Relaxed structures: P63/mmc Mg(10-11) on Cmcm Fe3Al2Si4(010)

4 cells of Mg(10-11) on 2 of Fe3Al2Si4(010), with [01-1-1] along [100]; the film is strained by +1.8% and −4.4% in the plane and +1.3% along its normal. The learned potential PET-MAD placed the film on the substrate, for up to three pairs of terminations. DFT then relaxed up to 6 Å on each side of the interface, with the rest of the substrate held and the rest of the film rigid, and the same atoms of each slab alone.

The interface (Al16Fe24Mg40Si32), relaxed in r2SCAN+rVV10:
112
Lattice="7.2413 0 0 0 9.9613 0 0 0 38.4" pbc="T T F"
Si 0.001 2.487 7.31
Si 3.621 2.487 7.31
Al 1.808 1.029 8.436
Al 5.428 1.029 8.436
Al 1.807 3.948 8.44
Al 5.428 3.948 8.44
Si 0 7.466 8.468
Si 3.62 7.466 8.468
Fe 3.617 2.491 9.646
Fe 7.238 2.491 9.646
Fe 1.807 6.251 9.69
Fe 5.428 6.251 9.69
Fe 1.809 8.695 9.686
Fe 5.429 8.695 9.686
Si 3.619 0.145 9.988
Si 7.24 0.145 9.988
Si 3.617 4.836 9.989
Si 7.238 4.836 9.989
Si 0 7.475 10.782
Si 3.62 7.475 10.782
Si 1.808 2.492 10.955
Si 5.429 2.492 10.955
Si 1.81 5.109 11.692
Si 5.431 5.109 11.692
Si 1.81 9.831 11.693
Si 5.431 9.831 11.693
Fe 3.62 1.252 12.066
Fe 7.24 1.252 12.066
Fe 0 3.729 12.066
Fe 3.62 3.729 12.066
Fe 1.811 7.472 12.109
Fe 5.431 7.472 12.109
Al 0 6.074 13.17
Al 3.621 6.074 13.17
Al 0 8.868 13.17
Al 3.621 8.868 13.17
Si 1.81 2.49 13.311
Si 5.431 2.49 13.311
Si 1.81 7.47 14.408
Si 5.431 7.471 14.406
Al 3.621 1.099 14.59
Al 7.24 1.101 14.585
Al 0.001 3.882 14.588
Al 3.62 3.88 14.587
Fe 1.807 2.491 15.691
Fe 5.434 2.49 15.698
Fe 0 6.206 15.69
Fe 3.621 6.24 15.665
Fe 3.623 8.736 15.686
Fe 7.237 8.702 15.668
Si 1.804 0.143 16.067
Si 5.437 0.151 16.076
Si 1.813 4.835 16.07
Si 5.429 4.833 16.072
Si 1.809 7.478 16.73
Si 5.432 7.471 16.727
Si 0 2.529 17.183
Si 3.622 2.453 17.173
Si 3.626 5.168 17.714
Si 7.236 9.771 17.729
Si 7.237 5.095 17.763
Si 3.625 9.847 17.752
Fe 1.752 1.196 18.106
Fe 5.489 1.202 18.143
Fe 1.875 3.78 18.12
Fe 5.372 3.781 18.13
Fe 7.234 7.45 18.08
Fe 3.628 7.496 18.072
Al 1.823 6.138 19.088
Al 5.416 6.12 19.139
Al 1.82 8.826 19.117
Al 5.422 8.815 19.147
Mg 3.566 2.28 19.83
Mg 0.058 2.677 19.839
Mg 0.072 7.381 20.957
Mg 3.548 7.459 21.056
Mg 5.623 0.634 21.225
Mg 2.048 4.49 21.173
Mg 1.596 0.36 21.349
Mg 5.26 4.511 21.33
Mg 2.035 2.427 23.374
Mg 0.186 4.835 23.426
Mg 5.623 7.325 23.399
Mg 3.799 9.81 23.429
Mg 5.175 2.662 23.667
Mg 3.378 5.215 23.739
Mg 1.542 7.696 23.666
Mg 6.997 0.228 23.785
Mg 1.978 0.181 25.811
Mg 0.168 2.672 25.811
Mg 5.599 5.162 25.811
Mg 3.788 7.652 25.811
Mg 5.019 0.66 26.187
Mg 3.208 3.15 26.187
Mg 1.398 5.64 26.187
Mg 6.829 8.131 26.187
Mg 0.055 0.621 28.269
Mg 5.486 3.111 28.269
Mg 3.675 5.601 28.269
Mg 1.865 8.092 28.269
Mg 3.132 1.06 28.635
Mg 1.321 3.55 28.635
Mg 6.752 6.04 28.635
Mg 4.942 8.531 28.635
Mg 5.375 1.064 30.765
Mg 3.564 3.554 30.765
Mg 1.754 6.044 30.765
Mg 7.185 8.535 30.765
Mg 1.253 1.405 31.063
Mg 6.684 3.896 31.063
Mg 4.874 6.386 31.063
Mg 3.063 8.876 31.063

The strained slab of P63/mmc Mg(10-11) alone (Mg40), relaxed in r2SCAN+rVV10:
40
Lattice="7.2413 0 0 0 9.9613 0 0 0 24" pbc="T T F"
Mg 3.924 1.957 6.964
Mg 2.113 4.446 6.963
Mg 0.304 6.937 6.965
Mg 5.734 9.427 6.964
Mg 7.042 2.298 7.263
Mg 5.231 4.789 7.262
Mg 3.421 7.279 7.262
Mg 1.611 9.769 7.262
Mg 2.045 2.288 9.357
Mg 0.235 4.779 9.357
Mg 5.665 7.269 9.357
Mg 3.856 9.76 9.357
Mg 6.951 0.219 9.724
Mg 5.141 2.71 9.725
Mg 3.33 5.199 9.724
Mg 1.52 7.69 9.725
Mg 1.986 0.184 11.816
Mg 0.175 2.674 11.816
Mg 5.606 5.165 11.816
Mg 3.796 7.655 11.816
Mg 5.027 0.662 12.192
Mg 3.216 3.152 12.192
Mg 1.406 5.643 12.192
Mg 6.837 8.133 12.192
Mg 0.062 0.623 14.275
Mg 5.494 3.114 14.275
Mg 3.683 5.604 14.275
Mg 1.873 8.094 14.275
Mg 3.139 1.062 14.641
Mg 1.329 3.552 14.641
Mg 6.76 6.043 14.641
Mg 4.949 8.533 14.641
Mg 5.382 1.066 16.771
Mg 3.572 3.556 16.771
Mg 1.762 6.047 16.771
Mg 7.192 8.537 16.771
Mg 1.26 1.408 17.069
Mg 6.691 3.898 17.069
Mg 4.881 6.388 17.069
Mg 3.071 8.879 17.069

The interface (Al16Fe24Mg40Si32), relaxed in r2SCAN+rVV10:
112
Lattice="7.2413 0 0 0 9.9613 0 0 0 36" pbc="T T F"
Si 0 7.465 6.509
Si 3.62 7.465 6.509
Al 1.809 1.132 6.656
Al 5.429 1.132 6.656
Al 1.805 3.851 6.655
Al 5.426 3.851 6.655
Fe 0.001 2.492 7.694
Fe 3.621 2.492 7.694
Fe 1.806 6.24 7.731
Fe 5.426 6.24 7.731
Fe 1.807 8.706 7.726
Fe 5.428 8.706 7.726
Si 3.62 0.136 8.023
Si 7.24 0.136 8.023
Si 3.619 4.848 8.024
Si 7.239 4.848 8.024
Si 0 7.475 8.827
Si 3.62 7.475 8.827
Si 1.81 2.491 9.054
Si 5.431 2.491 9.054
Si 1.809 5.119 9.743
Si 5.43 5.119 9.743
Si 1.809 9.823 9.742
Si 5.43 9.823 9.742
Fe 3.62 1.246 10.112
Fe 7.24 1.246 10.112
Fe -0.001 3.737 10.113
Fe 3.62 3.737 10.113
Fe 1.81 7.473 10.158
Fe 5.431 7.473 10.158
Al 0 6.062 11.234
Al 3.62 6.062 11.234
Al 3.62 8.885 11.235
Al 7.24 8.885 11.235
Si 1.809 2.492 11.38
Si 5.43 2.492 11.38
Si 1.81 7.476 12.475
Si 5.429 7.477 12.475
Al 3.619 1.091 12.641
Al 7.239 1.087 12.644
Al 0.001 3.879 12.62
Al 3.619 3.874 12.622
Fe 1.792 2.495 13.73
Fe 5.447 2.497 13.73
Fe 3.619 6.25 13.708
Fe 0.001 6.256 13.701
Fe 3.619 8.742 13.764
Fe 7.24 8.748 13.77
Si 1.811 4.877 14.071
Si 5.431 4.882 14.062
Si 1.812 0.155 14.171
Si 5.426 0.154 14.172
Si 1.813 7.506 14.823
Si 5.428 7.501 14.82
Si 3.618 2.444 15.072
Si 0.001 2.421 15.171
Si 3.626 5.149 15.737
Si -0.001 5.174 15.714
Si 0.002 9.816 15.873
Si 3.613 9.791 15.876
Fe 1.816 3.767 16.086
Fe 5.434 3.771 16.071
Fe 1.834 1.26 16.214
Fe 5.402 1.267 16.205
Fe 3.621 7.449 16.18
Fe 7.24 7.45 16.163
Al 1.825 6.022 17.222
Al 5.422 6.027 17.246
Si 3.646 3 17.378
Si 7.228 3.285 17.421
Al 1.784 8.789 17.389
Al 5.445 8.805 17.352
Mg 0.076 1.043 18.651
Mg 3.573 0.836 18.823
Mg 1.919 3.907 19.293
Mg 0.06 6.665 19.258
Mg 3.575 7.011 19.285
Mg 5.329 3.962 19.396
Mg 5.684 9.101 20.083
Mg 1.545 9.074 20.236
Mg 1.95 1.654 21.748
Mg 5.575 6.507 21.844
Mg 5.197 1.878 21.936
Mg 0.15 4.064 21.882
Mg 3.358 4.375 22.143
Mg 3.758 9.008 22.117
Mg 1.501 6.806 22.197
Mg 6.957 9.403 22.536
Mg 0.138 1.873 24.366
Mg 5.569 4.364 24.366
Mg 3.758 6.854 24.366
Mg 1.948 9.345 24.366
Mg 3.178 2.352 24.742
Mg 1.368 4.842 24.742
Mg 6.799 7.332 24.742
Mg 4.989 9.823 24.742
Mg 5.456 2.313 26.824
Mg 3.645 4.803 26.824
Mg 1.835 7.293 26.824
Mg 0.025 9.784 26.824
Mg 3.101 0.261 27.19
Mg 1.291 2.752 27.19
Mg 6.722 5.242 27.19
Mg 4.912 7.732 27.19
Mg 5.344 0.265 29.321
Mg 3.534 2.756 29.321
Mg 1.724 5.246 29.321
Mg 7.155 7.736 29.321
Mg 1.223 0.607 29.618
Mg 6.654 3.097 29.618
Mg 4.843 5.588 29.618
Mg 3.033 8.078 29.618

The interface (Al16Fe24Mg40Si32), relaxed in r2SCAN+rVV10:
112
Lattice="7.2413 0 0 0 9.9613 0 0 0 38.4" pbc="T T F"
Al 1.806 1.146 7.655
Al 5.427 1.146 7.655
Al 1.803 3.837 7.657
Al 5.424 3.837 7.657
Fe 3.619 2.492 8.69
Fe 7.24 2.492 8.69
Fe 1.807 6.177 8.709
Fe 5.428 6.177 8.709
Fe 1.808 8.769 8.703
Fe 5.429 8.769 8.703
Si 3.62 0.133 9
Si 7.24 0.133 9
Si 3.618 4.85 9.002
Si 7.238 4.85 9.002
Si 3.62 7.472 9.474
Si 7.24 7.472 9.474
Si 1.81 2.491 10.036
Si 5.43 2.491 10.036
Si 1.81 5.134 10.702
Si 5.43 5.134 10.702
Si 1.809 9.807 10.699
Si 5.43 9.807 10.699
Fe 3.619 1.243 11.088
Fe 7.239 1.243 11.088
Fe 3.62 3.739 11.09
Fe 7.24 3.739 11.09
Fe 1.81 7.474 11.106
Fe 5.431 7.474 11.106
Al 0 6.086 12.168
Al 3.62 6.086 12.168
Al 3.62 8.861 12.169
Al 7.24 8.861 12.169
Si 1.808 2.491 12.351
Si 5.429 2.491 12.351
Si 1.81 7.471 13.421
Si 5.431 7.471 13.421
Al 3.619 1.082 13.583
Al 7.24 1.086 13.584
Al 3.621 3.902 13.586
Al 7.24 3.898 13.589
Fe 1.825 2.489 14.712
Fe 5.413 2.486 14.708
Fe 3.622 6.227 14.69
Fe 7.24 6.222 14.692
Fe 0.002 8.727 14.698
Fe 3.618 8.732 14.696
Si 1.809 0.135 15.079
Si 5.43 0.133 15.077
Si 5.429 4.846 15.084
Si 1.813 4.852 15.079
Si 1.804 7.458 15.774
Si 5.437 7.466 15.767
Si 7.239 2.457 16.047
Si 3.62 2.453 16.132
Si 0.002 5.126 16.746
Si 3.622 5.137 16.746
Si 3.621 9.838 16.736
Si 7.239 9.828 16.738
Fe 1.812 3.747 17.13
Fe 5.435 3.732 17.131
Fe 3.627 7.47 17.061
Fe 7.235 7.461 17.092
Fe 1.799 1.233 17.169
Fe 5.438 1.229 17.165
Al 1.815 8.858 18.186
Al 5.422 8.885 18.204
Al 1.79 5.994 18.341
Al 5.456 5.975 18.329
Si 0.033 2.777 18.38
Si 3.594 2.957 18.465
Si 3.63 7.52 19.337
Si 7.222 7.61 19.406
Mg 0.049 0.544 19.929
Mg 3.542 0.684 19.975
Mg 5.546 3.065 20.355
Mg 1.667 3.252 20.517
Mg 3.783 5.452 20.879
Mg 1.899 8.206 21.097
Mg 7.033 5.689 21.152
Mg 5.298 8.283 21.189
Mg 5.558 0.784 22.871
Mg 1.562 1.022 22.948
Mg 3.767 3.192 23.027
Mg 1.979 5.663 23.202
Mg 6.943 3.512 23.323
Mg 0.135 8.189 23.333
Mg 5.097 6.06 23.528
Mg 3.322 8.582 23.61
Mg 3.732 1.04 25.555
Mg 1.921 3.53 25.555
Mg 0.111 6.02 25.555
Mg 5.542 8.511 25.555
Mg 6.772 1.518 25.931
Mg 4.962 4.008 25.931
Mg 3.152 6.498 25.931
Mg 1.341 8.989 25.931
Mg 1.808 1.479 28.013
Mg 7.239 3.969 28.013
Mg 5.429 6.46 28.013
Mg 3.619 8.95 28.013
Mg 4.885 1.918 28.379
Mg 3.075 4.408 28.379
Mg 1.264 6.899 28.379
Mg 6.695 9.389 28.379
Mg 7.128 1.922 30.509
Mg 5.318 4.412 30.509
Mg 3.507 6.902 30.509
Mg 1.697 9.393 30.509
Mg 3.006 2.264 30.807
Mg 1.196 4.754 30.807
Mg 6.627 7.244 30.807
Mg 4.817 9.735 30.807
